Relaxed point defects in CuP2 (P21/c)

Each is one defect in a periodic cell, named by the atoms that it adds and removes. Nearby atoms may have rearranged, and its site needn't be the most stable one. Unless it was free, the lattice is the bulk crystal's, which may come from another functional.

One P vacancy (Cu24P47, charge +1), loosely relaxed in r2SCAN:
71
Lattice="0 -9.5854 0 -8.6512 0 6.9254 -8.6558 0 -6.9417" pbc="T T T"
P -7.862 -6.137 -5.56
P -7.818 -1.386 -5.516
P -10.98 -8.6 -4.96
P -10.868 -3.718 -4.873
Cu -9.041 -7.675 -4.357
P -6.58 -5.363 -3.955
P -12.06 -5.331 -3.993
P -6.463 -0.513 -4.033
Cu -8.993 -2.608 -3.94
Cu -11.283 -7.204 -3.087
Cu -5.378 -7.018 -2.967
Cu -11.141 -2.118 -2.969
Cu -5.367 -2.145 -2.986
P -8.014 -8.991 -2.892
P -13.671 -4.244 -2.921
P -8.069 -4.433 -2.641
P -3.535 -5.799 -2.08
P -9.241 -1.035 -2.065
P -3.472 -1.018 -2.124
P -6.554 -3.386 -1.494
P -12.332 -3.335 -1.469
P -12.384 -8.271 -1.401
P -6.621 -8.157 -1.404
Cu -16.233 -9.337 -0.679
Cu -10.454 -9.361 -0.559
Cu -4.713 -9.37 -0.639
P -13.655 -6.657 -0.568
P -2.143 -6.616 -0.599
P -7.802 -6.498 -0.626
Cu -16.229 -4.586 -0.588
P -7.845 -1.852 -0.581
P -13.659 -1.84 -0.565
P -2.118 -1.832 -0.594
Cu -4.789 -4.579 -0.503
Cu -10.834 -4.377 -0.175
P -9.35 -7.672 0.445
P -15.215 -7.741 0.522
P -3.669 -7.733 0.498
Cu -1.073 -4.983 0.516
P -3.636 -2.951 0.549
Cu -6.824 -0.171 0.511
Cu -1.005 -0.216 0.521
P -15.183 -2.971 0.56
P -9.358 -2.932 0.582
Cu -12.609 -0.198 0.552
Cu -6.793 -5.208 0.901
Cu -12.742 -5.328 0.964
P -10.61 -6.096 1.347
P -4.803 -6.111 1.428
P -4.949 -1.366 1.357
P -10.643 -1.302 1.35
P -13.846 -8.517 2.039
P -8.032 -8.486 2.016
P -8.027 -3.73 2.131
P -13.893 -3.77 2.155
Cu -11.913 -7.327 2.812
Cu -6.134 -7.328 2.874
P -9.309 -5.338 2.934
Cu -6.106 -2.612 2.909
Cu -11.859 -2.546 2.871
P -3.595 -0.562 2.855
P -9.301 -0.502 2.878
P -10.862 -8.986 3.969
P -5.101 -9.031 4.01
Cu -8.253 -6.996 4.022
P -10.877 -4.226 4.002
Cu -8.283 -2.184 4.004
P -6.368 -1.068 4.836
P -6.331 -5.816 4.859
P -9.516 -8.23 5.51
P -9.502 -3.445 5.523

One P vacancy (Cu24P47, charge -1), relaxed in r2SCAN:
71
Lattice="0 -9.5854 0 -8.6512 0 6.9254 -8.6558 0 -6.9417" pbc="T T T"
P -7.727 -6.071 -5.585
P -7.871 -1.227 -5.37
P -10.905 -8.558 -4.853
P -10.948 -3.769 -4.866
Cu -9.263 -6.981 -4.245
P -12.227 -5.357 -4.025
P -6.397 -5.301 -4.028
Cu -9.092 -2.641 -4.023
P -12.222 -0.571 -4.01
P -6.717 -0.278 -3.586
Cu -11.193 -7.001 -2.864
Cu -5.305 -6.899 -2.95
P -7.975 -4.242 -2.931
Cu -5.474 -2.097 -2.893
Cu -11.174 -2.197 -2.825
P -9.22 -1.035 -2.242
P -9.214 -5.876 -2.129
P -3.461 -5.83 -2.074
P -3.462 -1.056 -2.095
P -6.455 -8.339 -1.612
P -12.388 -8.252 -1.363
P -12.415 -3.466 -1.369
P -6.641 -3.457 -1.394
P -7.811 -6.822 -0.722
P -7.97 -1.835 -0.664
Cu -10.452 -9.458 -0.646
Cu -4.648 -9.379 -0.562
P -2.092 -6.661 -0.575
Cu -10.453 -4.661 -0.587
Cu -4.694 -4.593 -0.561
P -2.114 -1.862 -0.569
P -13.674 -1.823 -0.552
Cu -16.236 -9.382 -0.504
P -13.668 -6.632 -0.538
Cu -16.222 -4.505 -0.499
Cu -6.85 -0.203 0.403
P -9.383 -7.807 0.495
Cu -6.859 -5.09 0.46
P -9.409 -2.981 0.527
P -15.163 -7.756 0.599
P -3.613 -7.758 0.574
Cu -1.075 -5.031 0.583
Cu -12.617 -4.943 0.557
P -3.657 -2.95 0.568
Cu -12.605 -0.202 0.606
Cu -1.074 -0.244 0.577
P -15.235 -2.793 0.656
P -10.653 -6.163 1.33
P -4.91 -6.156 1.376
P -10.696 -1.386 1.384
P -4.93 -1.33 1.376
P -8.017 -8.574 2.016
P -8.023 -3.792 2.025
P -13.825 -3.662 2.1
P -13.866 -8.582 2.159
Cu -11.878 -7.428 2.827
Cu -6.134 -7.39 2.89
P -9.311 -5.369 2.872
Cu -11.931 -2.591 2.945
Cu -6.136 -2.588 2.909
P -9.306 -0.584 2.869
P -10.831 -9.043 3.998
P -5.096 -9.019 4.042
Cu -8.274 -7.012 3.999
P -10.842 -4.251 4.009
P -5.112 -4.244 4.042
Cu -8.278 -2.217 4.018
P -6.396 -5.82 4.891
P -6.385 -1.029 4.879
P -9.469 -8.268 5.527
P -9.485 -3.463 5.54

One P vacancy (Cu24P47, charge -3), relaxed in r2SCAN:
71
Lattice="0 -9.5854 0 -8.6512 0 6.9254 -8.6558 0 -6.9417" pbc="T T T"
P -7.693 -1.268 -5.578
P -7.718 -6.14 -5.509
P -10.857 -8.558 -4.767
P -10.951 -3.813 -4.824
P -12.262 -5.42 -4.039
P -6.411 -5.263 -3.991
Cu -8.956 -2.363 -4.033
P -12.15 -0.594 -3.981
P -6.336 -0.508 -4.043
Cu -8.902 -7.321 -3.907
P -8.006 -4.106 -3.006
Cu -11.095 -6.947 -2.904
Cu -11.108 -2.291 -2.91
Cu -5.344 -2.154 -2.931
P -7.77 -8.963 -2.819
Cu -5.518 -6.607 -2.457
P -9.221 -5.668 -2.14
P -3.45 -5.827 -1.961
P -3.446 -1.097 -2.012
P -9.173 -0.95 -2.046
P -6.594 -3.399 -1.477
P -12.318 -8.221 -1.396
P -12.4 -3.474 -1.406
P -6.41 -8.323 -1.275
Cu -7.746 -6.624 -0.772
Cu -10.435 -4.401 -0.705
P -13.599 -6.616 -0.58
P -13.625 -1.839 -0.608
Cu -4.629 -9.48 -0.466
Cu -16.236 -9.364 -0.531
Cu -10.334 -9.196 -0.541
P -2.088 -6.668 -0.468
Cu -4.941 -4.688 -0.458
Cu -16.191 -4.597 -0.509
P -2.107 -1.908 -0.489
P -7.845 -1.84 -0.534
Cu -12.479 -5.002 0.541
Cu -12.51 -0.21 0.457
P -3.594 -7.807 0.645
P -15.102 -7.732 0.563
P -9.267 -7.535 0.586
Cu -1.013 -5.035 0.637
P -3.682 -3.023 0.601
P -15.117 -2.93 0.559
P -9.399 -2.921 0.596
Cu -6.815 -0.219 0.642
Cu -1.052 -0.299 0.675
P -4.948 -6.209 1.359
P -4.879 -1.368 1.434
P -10.682 -1.299 1.406
P -10.754 -6.195 1.541
P -13.679 -8.57 1.993
P -8.081 -8.518 2.111
P -13.731 -3.74 2.053
P -8.099 -3.718 2.134
Cu -6.134 -7.442 2.904
P -9.34 -5.328 2.948
Cu -11.84 -2.603 2.947
Cu -6.156 -2.59 2.93
P -9.35 -0.525 2.955
Cu -12.052 -7.358 3.099
P -5.041 -9.033 4.033
Cu -8.274 -6.998 4.024
P -5.115 -4.264 4.013
Cu -8.344 -2.237 4.004
P -10.892 -9.03 4.1
P -10.837 -4.242 4.121
P -6.364 -1.024 4.849
P -6.366 -5.857 4.872
P -9.474 -8.239 5.571
P -9.447 -3.474 5.614

One P vacancy (Cu24P47, charge -2, atomic moments summing to 0.7 μB), loosely relaxed in r2SCAN:
71
Lattice="0 -9.5854 0 -8.6512 0 6.9254 -8.6558 0 -6.9417" pbc="T T T"
P -7.709 -1.272 -5.564
P -7.738 -6.143 -5.496
P -10.843 -8.552 -4.766
P -10.938 -3.796 -4.828
P -12.245 -5.405 -4.032
P -6.422 -5.27 -3.986
Cu -8.974 -2.4 -4.036
P -12.142 -0.58 -3.973
P -6.336 -0.512 -4.039
Cu -8.905 -7.317 -3.87
P -8.001 -4.114 -2.98
Cu -11.11 -6.965 -2.897
Cu -11.12 -2.28 -2.899
Cu -5.343 -2.169 -2.936
P -7.787 -8.983 -2.812
Cu -5.534 -6.613 -2.44
P -9.277 -5.642 -2.11
P -3.44 -5.825 -1.978
P -3.443 -1.089 -2.025
P -9.163 -0.974 -2.041
P -6.578 -3.408 -1.463
P -12.336 -8.228 -1.389
P -12.405 -3.462 -1.399
P -6.394 -8.356 -1.249
Cu -7.785 -6.702 -0.861
P -13.612 -6.614 -0.575
Cu -10.459 -4.393 -0.646
P -13.638 -1.837 -0.6
Cu -4.609 -9.483 -0.451
Cu -16.232 -9.361 -0.535
Cu -10.375 -9.279 -0.541
P -2.073 -6.658 -0.476
Cu -4.911 -4.687 -0.461
Cu -16.195 -4.593 -0.513
P -7.836 -1.86 -0.53
P -2.103 -1.9 -0.503
P -9.307 -7.591 0.538
Cu -12.538 -0.209 0.471
P -3.575 -7.796 0.647
P -15.117 -7.727 0.567
Cu -12.509 -5.001 0.554
Cu -1.012 -5.022 0.634
P -3.667 -3.019 0.594
P -15.13 -2.928 0.567
P -9.388 -2.919 0.612
Cu -6.789 -0.281 0.674
Cu -1.051 -0.284 0.652
P -4.921 -6.196 1.362
P -4.853 -1.371 1.442
P -10.675 -1.289 1.395
P -10.716 -6.172 1.49
P -13.693 -8.558 2.001
P -8.049 -8.508 2.08
P -13.744 -3.737 2.066
P -8.082 -3.704 2.143
Cu -6.124 -7.414 2.903
P -9.318 -5.328 2.938
Cu -11.837 -2.593 2.938
Cu -6.146 -2.586 2.921
P -9.346 -0.492 2.938
Cu -12.057 -7.329 3.084
P -5.05 -9.029 4.032
Cu -8.268 -6.997 4.02
P -5.105 -4.253 4.014
Cu -8.327 -2.196 4
P -10.89 -9.011 4.09
P -10.827 -4.239 4.096
P -6.369 -1.023 4.849
P -6.366 -5.848 4.87
P -9.471 -8.237 5.567
P -9.443 -3.459 5.595

One interstitial Cu atom (Cu25P48, charge +1), relaxed in r2SCAN:
73
Lattice="0 -9.5854 0 -8.6512 0 6.9254 -8.6558 0 -6.9417" pbc="T T T"
Cu -9.07 -3.149 -6.119
Cu -9.788 -5.429 -5.978
P -7.749 -1.262 -5.592
P -7.71 -6.147 -5.543
P -10.937 -8.553 -4.873
P -10.981 -3.725 -4.807
Cu -9.041 -7.321 -4.059
P -12.256 -5.394 -4.032
P -6.4 -5.323 -4.003
P -12.221 -0.562 -4.043
P -6.43 -0.526 -3.992
Cu -8.946 -2.43 -3.863
P -7.973 -8.97 -2.921
Cu -11.175 -7.018 -2.921
Cu -5.387 -6.978 -2.886
P -7.96 -4.217 -2.905
Cu -11.2 -2.227 -2.932
Cu -5.414 -2.204 -2.913
P -9.264 -5.81 -2.102
P -3.468 -5.826 -2.062
P -9.242 -0.991 -2.079
P -3.511 -1.015 -2.119
P -12.405 -8.247 -1.418
P -6.618 -8.214 -1.388
P -12.408 -3.471 -1.413
P -6.607 -3.445 -1.375
Cu -16.244 -9.36 -0.587
Cu -4.716 -9.4 -0.576
Cu -10.486 -9.348 -0.593
P -2.121 -6.686 -0.561
P -13.663 -6.636 -0.584
P -7.908 -6.606 -0.58
Cu -10.471 -4.56 -0.593
Cu -4.7 -4.606 -0.554
P -13.658 -1.846 -0.617
P -7.881 -1.823 -0.564
P -2.145 -1.837 -0.611
Cu -16.323 -4.64 -0.526
P -9.44 -7.708 0.53
Cu -12.609 -4.988 0.519
P -3.657 -2.959 0.543
P -15.162 -2.941 0.548
P -9.429 -2.922 0.534
Cu -12.612 -0.212 0.514
P -15.146 -7.77 0.557
P -3.665 -7.774 0.551
Cu -6.851 -4.978 0.553
Cu -6.849 -0.173 0.552
Cu -1.077 -0.243 0.563
P -10.708 -6.105 1.362
P -4.935 -6.146 1.361
P -10.712 -1.324 1.351
P -4.918 -1.344 1.363
P -8.075 -8.507 2.041
P -13.773 -8.547 2.069
P -13.793 -3.733 2.06
P -8.07 -3.728 2.056
P -9.34 -0.52 2.849
Cu -6.145 -7.404 2.869
Cu -11.902 -7.337 2.909
P -9.33 -5.343 2.878
Cu -11.907 -2.566 2.903
Cu -6.122 -2.612 2.859
Cu -8.255 -2.131 3.907
P -10.861 -9.008 3.993
P -5.11 -9.035 4.004
Cu -8.283 -6.997 3.983
P -5.131 -4.257 4.017
P -10.863 -4.237 4
P -6.393 -1.041 4.828
P -6.418 -5.84 4.868
P -9.449 -3.329 5.397
P -9.481 -8.253 5.51

One interstitial Cu atom (Cu25P48, charge -1), relaxed in r2SCAN:
73
Lattice="0 -9.5854 0 -8.6512 0 6.9254 -8.6558 0 -6.9417" pbc="T T T"
Cu -9.094 -3.212 -6.134
Cu -9.785 -5.501 -5.9
P -7.875 -1.311 -5.614
P -7.679 -6.176 -5.537
P -10.943 -8.525 -4.881
P -10.953 -3.718 -4.815
Cu -9.03 -7.345 -4.063
P -12.277 -5.404 -4.033
P -6.376 -5.319 -4
P -12.201 -0.567 -4.05
P -6.373 -0.538 -4.03
Cu -8.938 -2.428 -3.859
P -7.922 -8.988 -2.95
Cu -11.179 -7.03 -2.938
Cu -5.368 -6.963 -2.875
P -7.964 -4.223 -2.917
Cu -11.192 -2.237 -2.92
Cu -5.429 -2.228 -2.923
P -9.274 -5.812 -2.104
P -3.461 -5.78 -2.073
P -9.22 -0.983 -2.087
P -3.56 -1.002 -2.131
P -12.392 -8.269 -1.415
P -6.598 -8.215 -1.401
P -12.428 -3.468 -1.413
P -6.612 -3.459 -1.374
Cu -10.473 -9.355 -0.592
Cu -4.728 -9.402 -0.553
Cu -16.234 -9.35 -0.59
P -13.65 -6.659 -0.588
P -2.119 -6.661 -0.552
P -7.916 -6.613 -0.586
Cu -4.695 -4.585 -0.55
Cu -10.473 -4.532 -0.605
P -13.701 -1.86 -0.596
P -7.871 -1.82 -0.568
P -2.102 -1.82 -0.597
Cu -16.341 -4.726 -0.506
P -3.678 -7.758 0.541
P -9.447 -7.701 0.533
Cu -12.612 -4.992 0.496
Cu -6.856 -4.976 0.539
P -3.618 -2.951 0.533
P -15.228 -2.947 0.549
P -9.418 -2.914 0.534
Cu -12.616 -0.232 0.508
Cu -1.101 -0.11 0.489
P -15.107 -7.802 0.571
Cu -6.855 -0.173 0.563
P -10.706 -1.319 1.346
P -10.712 -6.082 1.376
P -4.956 -6.148 1.356
P -4.902 -1.352 1.362
P -8.086 -8.504 2.049
P -13.789 -3.729 2.04
P -13.725 -8.549 2.107
P -8.06 -3.716 2.056
Cu -6.149 -7.418 2.865
Cu -11.886 -7.296 2.924
P -9.336 -5.323 2.882
Cu -11.913 -2.55 2.892
Cu -6.132 -2.607 2.853
P -9.359 -0.509 2.868
Cu -8.265 -2.117 3.935
P -10.902 -9.007 4
P -5.096 -9.044 3.996
Cu -8.285 -6.982 3.99
P -5.142 -4.263 4.012
P -10.866 -4.206 3.989
P -6.398 -1.035 4.828
P -6.416 -5.855 4.878
P -9.496 -8.232 5.512
P -9.413 -3.329 5.462

One interstitial Cu atom (Cu25P48, charge -3), loosely relaxed in r2SCAN:
73
Lattice="0 -9.5854 0 -8.6512 0 6.9254 -8.6558 0 -6.9417" pbc="T T T"
Cu -9.636 -5.298 -6.077
P -7.63 -6.094 -5.498
P -7.726 -1.325 -5.512
P -10.875 -3.824 -4.876
P -10.849 -8.539 -4.827
Cu -9.008 -7.273 -4.069
Cu -9.022 -2.54 -4.058
P -12.17 -5.395 -4.023
P -6.305 -5.295 -3.957
P -6.389 -0.516 -3.982
P -7.999 -8.98 -2.969
Cu -11.179 -2.215 -2.95
Cu -11.159 -7.055 -2.883
P -7.886 -4.152 -2.943
Cu -5.338 -2.106 -2.82
Cu -5.349 -6.87 -2.652
P -9.242 -5.738 -2.152
P -9.274 -1.024 -2.15
P -3.32 -5.905 -2.1
P -3.364 -1.056 -2.034
P -12.502 -3.409 -1.488
P -12.438 -8.295 -1.443
P -6.701 -8.191 -1.378
P -6.564 -3.403 -1.374
Cu -10.501 -4.296 -0.908
Cu -4.657 -9.213 -0.773
Cu -10.458 -9.299 -0.684
P -13.615 -6.661 -0.609
P -1.991 -6.675 -0.553
P -7.955 -6.542 -0.584
Cu -4.625 -4.787 -0.612
P -1.964 -1.984 -0.583
P -7.886 -1.751 -0.619
Cu -16.29 -4.586 -0.5
P -13.679 -1.818 -0.535
Cu -16.318 -9.281 -0.365
Cu -12.545 -4.928 0.393
P -3.492 -3.136 0.413
P -9.461 -2.873 0.445
Cu -6.83 -0.041 0.368
P -3.543 -7.786 0.548
P -9.519 -7.659 0.502
Cu -6.782 -4.974 0.514
Cu -12.532 -0.203 0.486
P -15.093 -7.722 0.612
P -15.139 -2.964 0.602
Cu -1.069 -0.414 0.752
Cu -4.664 -1.427 1.027
P -10.905 -6.198 1.38
P -4.854 -6.185 1.366
P -10.697 -1.321 1.382
P -8.2 -3.844 1.936
P -13.705 -8.591 2.049
P -8.096 -8.421 1.961
P -13.694 -3.735 2.06
Cu -6.087 -3.236 2.32
P -6.338 -1.038 2.305
P -9.432 -5.405 2.766
P -3.513 -0.576 2.79
P -9.253 -0.512 2.826
Cu -6.094 -7.343 2.907
Cu -11.964 -7.448 3.013
Cu -11.872 -2.557 2.958
P -5.235 -9.246 3.793
Cu -7.953 -2.111 3.771
Cu -8.279 -6.943 3.912
P -5.156 -4.331 3.947
P -10.781 -9.045 4.034
P -10.779 -4.212 4.012
P -6.412 -5.865 4.861
P -6.487 -0.922 5.128
P -9.243 -3.369 5.298
P -9.362 -8.214 5.48

One interstitial Cu atom (Cu25P48, charge -2, atomic moments summing to 0.6 μB), loosely relaxed in r2SCAN:
73
Lattice="0 -9.5854 0 -8.6512 0 6.9254 -8.6558 0 -6.9417" pbc="T T T"
Cu -9.645 -5.319 -6.06
P -7.636 -6.097 -5.498
P -7.725 -1.324 -5.504
P -10.87 -3.827 -4.873
P -10.888 -8.56 -4.829
Cu -9.018 -7.283 -4.075
Cu -9.023 -2.543 -4.056
P -12.172 -5.397 -4.027
P -6.313 -5.301 -3.955
P -6.385 -0.511 -3.977
P -7.999 -8.976 -2.967
Cu -11.184 -2.226 -2.954
Cu -11.164 -7.066 -2.895
P -7.894 -4.157 -2.939
Cu -5.34 -2.103 -2.81
Cu -5.338 -6.872 -2.659
P -9.248 -5.743 -2.156
P -9.278 -1.019 -2.161
P -3.307 -5.906 -2.103
P -3.363 -1.055 -2.036
P -12.497 -3.413 -1.484
P -12.442 -8.288 -1.433
P -6.7 -8.189 -1.379
P -6.574 -3.4 -1.373
Cu -10.501 -4.311 -0.89
Cu -4.669 -9.208 -0.789
Cu -10.468 -9.303 -0.691
P -13.626 -6.654 -0.603
P -1.99 -6.689 -0.552
P -7.958 -6.539 -0.589
Cu -4.627 -4.791 -0.624
P -1.955 -1.975 -0.588
P -7.903 -1.753 -0.623
Cu -16.3 -4.587 -0.497
P -13.682 -1.826 -0.533
Cu -16.311 -9.289 -0.355
Cu -12.548 -4.931 0.4
P -3.46 -3.156 0.392
Cu -6.847 -0.04 0.376
P -3.556 -7.787 0.54
P -9.523 -7.657 0.486
Cu -6.781 -4.959 0.511
P -9.467 -2.873 0.45
Cu -12.542 -0.204 0.491
P -15.094 -7.724 0.62
P -15.145 -2.969 0.609
Cu -1.069 -0.41 0.758
Cu -4.635 -1.442 0.99
P -10.884 -6.181 1.371
P -4.854 -6.177 1.357
P -10.709 -1.323 1.38
P -8.193 -3.819 1.945
P -8.105 -8.415 1.951
P -13.7 -8.586 2.06
P -13.7 -3.739 2.062
Cu -6.093 -3.226 2.333
P -6.259 -1.023 2.294
P -9.421 -5.398 2.775
P -3.563 -0.594 2.809
P -9.252 -0.512 2.805
Cu -6.092 -7.322 2.907
Cu -11.933 -7.444 3.006
Cu -11.88 -2.557 2.957
Cu -7.958 -2.114 3.755
P -5.218 -9.189 3.857
Cu -8.278 -6.948 3.912
P -10.759 -9.06 4.029
P -5.15 -4.333 3.952
P -10.774 -4.212 4.001
P -6.415 -5.863 4.865
P -6.486 -0.919 5.122
P -9.236 -3.362 5.298
P -9.352 -8.226 5.485

One interstitial P atom (Cu24P49, charge +1), relaxed in r2SCAN:
73
Lattice="0 -9.5854 0 -8.6512 0 6.9254 -8.6558 0 -6.9417" pbc="T T T"
P -7.786 -6.087 -5.561
P -7.79 -1.305 -5.551
P -10.881 -3.662 -4.86
P -10.843 -8.623 -4.815
Cu -9.01 -7.308 -4.05
P -6.449 -5.308 -4.009
P -12.181 -5.209 -4.014
Cu -9.029 -2.5 -4.024
P -12.216 -0.556 -3.999
P -6.455 -0.51 -4.024
Cu -11.208 -6.981 -3.022
P -13.722 -8.992 -2.882
P -7.984 -8.966 -2.931
Cu -5.41 -6.977 -2.901
P -8.031 -4.2 -2.949
Cu -11.163 -2.177 -2.869
Cu -5.408 -2.13 -2.871
P -13.694 -4.123 -2.831
P -3.391 -1.126 -2.191
P -9.304 -5.803 -2.096
P -9.287 -0.961 -2.093
P -3.536 -5.81 -2.028
P -12.352 -8.185 -1.39
P -6.607 -8.224 -1.369
P -6.707 -3.358 -1.428
P -12.359 -3.378 -1.306
Cu -4.744 -4.342 -0.679
Cu -4.746 -0.101 -0.715
Cu -16.222 -9.313 -0.588
Cu -10.471 -9.302 -0.563
P -7.902 -6.57 -0.584
P -7.953 -1.773 -0.575
P -2.061 -1.836 -0.611
P -13.627 -6.602 -0.546
P -2.148 -6.639 -0.523
Cu -16.239 -4.571 -0.53
Cu -10.463 -4.575 -0.524
P -13.66 -1.765 -0.532
P -3.409 -8.166 0.403
Cu -7.042 -4.721 0.429
Cu -1.009 -0.216 0.532
P -15.172 -7.703 0.561
P -9.396 -7.693 0.57
Cu -12.598 -4.974 0.591
Cu -1.085 -4.993 0.582
P -15.174 -2.911 0.565
P -9.474 -2.875 0.572
P -3.601 -2.871 0.561
Cu -6.833 -0.213 0.581
Cu -12.605 -0.116 0.572
P -5.325 -7.382 0.916
P -10.673 -6.097 1.4
P -5.13 -5.404 1.427
P -10.754 -1.285 1.382
P -4.926 -1.33 1.41
P -13.821 -8.483 2.098
P -8.066 -8.541 2.098
P -13.813 -3.72 2.085
P -8.123 -3.616 2.113
Cu -11.908 -7.317 2.915
P -9.297 -5.315 2.901
Cu -11.914 -2.603 2.915
P -9.379 -0.529 2.905
Cu -6.149 -2.519 2.971
Cu -5.994 -7.195 3.062
P -10.871 -8.978 4.016
Cu -8.25 -6.992 3.969
P -10.854 -4.252 4.031
Cu -8.321 -2.154 4.041
P -6.323 -5.765 4.89
P -6.374 -0.999 4.86
P -9.471 -8.193 5.517
P -9.479 -3.479 5.555

One interstitial P atom (Cu24P49, charge +3), loosely relaxed in r2SCAN:
73
Lattice="0 -9.5854 0 -8.6512 0 6.9254 -8.6558 0 -6.9417" pbc="T T T"
P -7.824 -1.362 -5.565
P -7.757 -6.132 -5.538
P -10.813 -8.571 -4.75
P -10.811 -3.864 -4.816
Cu -9.093 -7.207 -4.033
P -12.207 -5.364 -3.985
P -6.421 -5.35 -4.003
Cu -9.004 -2.579 -4.019
P -6.469 -0.51 -4.023
P -11.991 -0.549 -3.747
P -8.134 -9.005 -3.047
Cu -5.376 -7.055 -2.954
Cu -5.392 -2.252 -3.03
P -13.703 -9.024 -2.854
P -13.716 -4.231 -2.867
P -7.924 -4.187 -2.893
Cu -11.189 -6.983 -2.796
Cu -11.048 -2.299 -2.715
P -3.255 -1.303 -2.351
P -9.314 -5.71 -2.105
P -3.502 -5.913 -2.049
P -9.21 -1.061 -2.045
Cu -5.081 -0.093 -1.866
P -6.866 -8.076 -1.575
P -6.527 -3.434 -1.377
P -12.378 -8.228 -1.291
P -12.411 -3.449 -1.309
P -7.978 -6.503 -0.604
Cu -16.271 -4.612 -0.557
Cu -10.463 -4.46 -0.587
P -2.08 -1.887 -0.558
Cu -16.225 -9.384 -0.544
Cu -10.435 -9.386 -0.539
P -2.159 -6.761 -0.543
P -13.645 -6.595 -0.498
Cu -4.675 -4.604 -0.544
P -13.665 -1.824 -0.519
P -7.771 -1.799 -0.549
Cu -6.97 -9.481 0.285
P -4.774 -9.491 0.301
P -9.419 -7.692 0.539
P -15.211 -2.951 0.539
P -9.313 -2.921 0.547
P -15.166 -7.742 0.565
Cu -1.058 -5.189 0.619
Cu -6.817 -4.982 0.567
Cu -12.548 -4.941 0.616
P -3.489 -3.068 0.608
Cu -12.569 -0.206 0.592
Cu -1.066 -0.227 0.566
P -3.628 -7.744 0.827
P -10.688 -6.115 1.408
P -10.615 -1.347 1.356
P -4.967 -6.11 1.464
P -4.579 -1.528 1.711
P -8.024 -8.463 2.045
P -13.806 -8.545 2.085
P -13.861 -3.714 2.083
P -8.003 -3.74 2.098
Cu -11.814 -2.735 2.78
P -9.226 -0.531 2.845
Cu -11.86 -7.396 2.923
P -9.284 -5.361 2.9
Cu -6.144 -7.386 3.002
Cu -6.115 -2.581 2.99
P -10.779 -9.069 3.981
P -10.839 -4.326 4.047
Cu -8.262 -2.207 4.024
Cu -8.284 -6.922 4.149
P -6.33 -5.843 4.885
P -6.346 -1.03 4.886
P -9.467 -3.485 5.532
P -9.49 -8.299 5.565

One interstitial P atom (Cu24P49, charge -1), loosely relaxed in r2SCAN:
73
Lattice="0 -9.5854 0 -8.6512 0 6.9254 -8.6558 0 -6.9417" pbc="T T T"
P -7.673 -1.227 -5.667
P -7.834 -6.146 -5.573
P -11.031 -8.601 -4.907
P -10.894 -3.759 -4.808
Cu -8.981 -7.672 -4.278
Cu -9.071 -2.183 -4.21
P -6.328 -0.598 -4.075
P -12.188 -5.405 -4.039
P -6.562 -5.34 -3.965
P -7.882 -3.792 -3.088
P -7.899 -9.131 -2.969
Cu -11.265 -7.238 -3.025
Cu -5.429 -6.99 -2.917
P -13.679 -4.248 -2.89
Cu -11.152 -2.154 -2.928
Cu -5.3 -2.221 -2.91
P -9.722 -4.629 -2.433
P -9.219 -6.625 -2.277
P -3.485 -5.843 -2.106
P -9.276 -0.994 -2.051
P -3.46 -1.044 -2.058
P -12.414 -8.338 -1.381
P -6.561 -8.321 -1.402
P -12.361 -3.377 -1.368
P -6.583 -3.365 -1.387
Cu -4.707 -9.429 -0.559
Cu -16.238 -9.344 -0.565
P -7.896 -6.76 -0.607
P -13.605 -6.665 -0.578
Cu -16.228 -4.633 -0.567
Cu -4.697 -4.591 -0.606
P -13.694 -1.855 -0.55
Cu -10.464 -9.379 -0.498
P -2.162 -6.632 -0.543
P -2.118 -1.872 -0.543
P -7.9 -1.814 -0.541
Cu -10.531 -4.46 -0.333
Cu -6.893 -5.002 0.407
P -3.721 -7.741 0.541
P -9.358 -7.801 0.639
P -15.16 -7.707 0.551
Cu -12.62 -5.085 0.644
Cu -1.084 -4.992 0.563
P -15.188 -2.985 0.557
P -3.64 -2.998 0.559
Cu -1.073 -0.254 0.621
Cu -12.616 -0.222 0.573
Cu -6.834 -0.214 0.6
P -9.379 -2.899 0.654
P -10.608 -6.128 1.381
P -4.985 -6.128 1.383
P -4.949 -1.409 1.37
P -10.659 -1.301 1.426
P -13.788 -8.495 2.083
P -13.833 -3.808 2.088
P -7.987 -3.768 2.088
P -8.015 -8.568 2.162
Cu -11.893 -7.345 2.909
P -9.273 -5.35 2.927
Cu -11.852 -2.597 2.888
Cu -6.129 -2.631 2.949
P -3.615 -0.594 2.889
Cu -6.127 -7.376 2.974
P -9.314 -0.558 2.981
P -5.132 -9.084 4.049
P -10.84 -4.245 4.014
P -10.849 -9.01 4.051
Cu -8.275 -6.989 4.079
Cu -8.282 -2.243 4.052
P -6.313 -5.842 4.868
P -6.41 -1.08 4.86
P -9.504 -8.222 5.577
P -9.498 -3.485 5.56
